Relaxed structures: Pm-3m NdCd(110) on Fm-3m NaCl(100)

3 cells of NdCd(110) on 4 of NaCl(100), with [1-10] along [001]; the film is strained by +2.7% and −3.2% in the plane and +1.0% along its normal. The learned potential PET-MAD placed the film on the substrate, for up to three pairs of terminations. DFT then relaxed up to 6 Å on each side of the interface, with the rest of the substrate held and the rest of the film rigid, and the same atoms of each slab alone.

The interface (15 Cd, 28 Cl, 28 Na and 15 Nd atoms), relaxed in r2SCAN+rVV10:
86
Lattice="3.9255 3.9255 0 -7.8509 7.8509 0 0 0 44.8" pbc="T T F"
Cl -1.96 1.96 6.808
Cl -5.885 5.886 6.808
Cl -1.96 5.886 6.808
Cl -5.885 9.811 6.808
Na -3.922 3.924 6.914
Na 0.003 3.925 6.914
Na -7.848 7.85 6.914
Na -3.922 7.85 6.914
Na -1.952 1.968 9.622
Na -5.877 5.893 9.622
Na -1.952 5.893 9.622
Na -5.877 9.819 9.622
Cl -3.923 3.925 9.653
Cl 0.002 3.925 9.653
Cl -7.848 7.85 9.653
Cl -3.923 7.85 9.653
Na 0 0 12.42
Cl -1.963 1.963 12.42
Cl 1.963 1.963 12.42
Na -3.926 3.926 12.42
Na 0 3.926 12.42
Cl -5.888 5.888 12.42
Cl -1.963 5.888 12.42
Na -3.925 7.851 12.42
Cl 0 0 15.196
Na -1.963 1.963 15.196
Na 1.963 1.963 15.196
Cl -3.925 3.925 15.196
Cl 0 3.926 15.196
Na -5.888 5.888 15.196
Na -1.963 5.888 15.196
Cl -3.925 7.851 15.196
Na 0 0 17.972
Cl -1.963 1.963 17.972
Cl 1.963 1.963 17.972
Na -3.926 3.926 17.972
Na 0 3.926 17.972
Cl -5.888 5.888 17.972
Cl -1.963 5.888 17.972
Na -3.925 7.851 17.972
Na -1.908 2.018 20.747
Cl 0.053 3.979 20.77
Na -2.015 5.843 20.77
Na -5.854 5.924 20.822
Cl -0.049 7.811 20.76
Cl -3.896 7.881 20.767
Na -5.933 9.762 20.77
Cl -3.966 11.728 20.76
Cl -1.766 2.159 23.515
Na 3.724 3.779 23.53
Cl -2.162 5.757 23.536
Na -0.147 7.649 23.53
Cl -6.019 9.615 23.537
Na 0.205 4.131 23.574
Na -3.806 7.969 23.566
Cl -5.769 6.009 23.689
Nd -1.177 2.74 26.568
Nd -3.609 5.548 26.589
Nd -6.22 8.158 26.589
Cd 2.274 3.509 26.683
Cd -0.408 6.19 26.682
Cd -3.014 8.754 26.718
Cd 0.227 1.527 29.247
Cd -2.389 4.144 29.247
Nd 0.871 4.788 29.309
Cd -4.959 6.808 29.262
Nd -1.693 7.451 29.345
Nd -4.316 10.073 29.345
Nd -1.023 2.893 32.004
Cd 2.248 3.547 32.004
Nd -3.64 5.51 32.004
Cd -0.369 6.164 32.004
Nd -6.257 8.127 32.004
Cd -2.986 8.781 32.004
Nd 0.942 4.855 34.759
Nd -1.675 7.472 34.759
Nd -4.292 10.089 34.759
Cd 0.29 1.587 34.987
Cd -2.327 4.204 34.987
Cd -4.944 6.821 34.987
Cd 2.262 3.558 37.518
Cd -0.355 6.175 37.518
Cd -2.972 8.792 37.518
Nd -1.011 2.901 37.726
Nd -3.628 5.518 37.726
Nd -6.245 8.135 37.726

The strained slab of Pm-3m NdCd(110) alone (15 Cd and 15 Nd atoms), relaxed in r2SCAN+rVV10:
30
Lattice="3.9255 3.9255 0 -7.8509 7.8509 0 0 0 25.6" pbc="T T F"
Cd 2.21 3.516 7.382
Cd -0.407 6.133 7.382
Cd -3.024 8.749 7.382
Nd -1.061 2.862 7.492
Nd -3.678 5.479 7.492
Nd -6.295 8.096 7.492
Cd 0.253 1.558 10.124
Cd -2.364 4.175 10.123
Nd 0.905 4.827 10.062
Cd -4.981 6.792 10.123
Nd -1.712 7.444 10.062
Nd -4.329 10.061 10.061
Nd -1.067 2.855 12.791
Cd 2.204 3.51 12.791
Nd -3.685 5.472 12.791
Cd -0.413 6.127 12.791
Nd -6.301 8.089 12.791
Cd -3.03 8.743 12.791
Nd 0.898 4.818 15.546
Nd -1.719 7.435 15.546
Nd -4.336 10.052 15.546
Cd 0.246 1.55 15.774
Cd -2.371 4.167 15.774
Cd -4.988 6.784 15.774
Cd 2.218 3.52 18.305
Cd -0.399 6.137 18.305
Cd -3.016 8.754 18.305
Nd -1.055 2.864 18.513
Nd -3.672 5.481 18.513
Nd -6.289 8.097 18.513
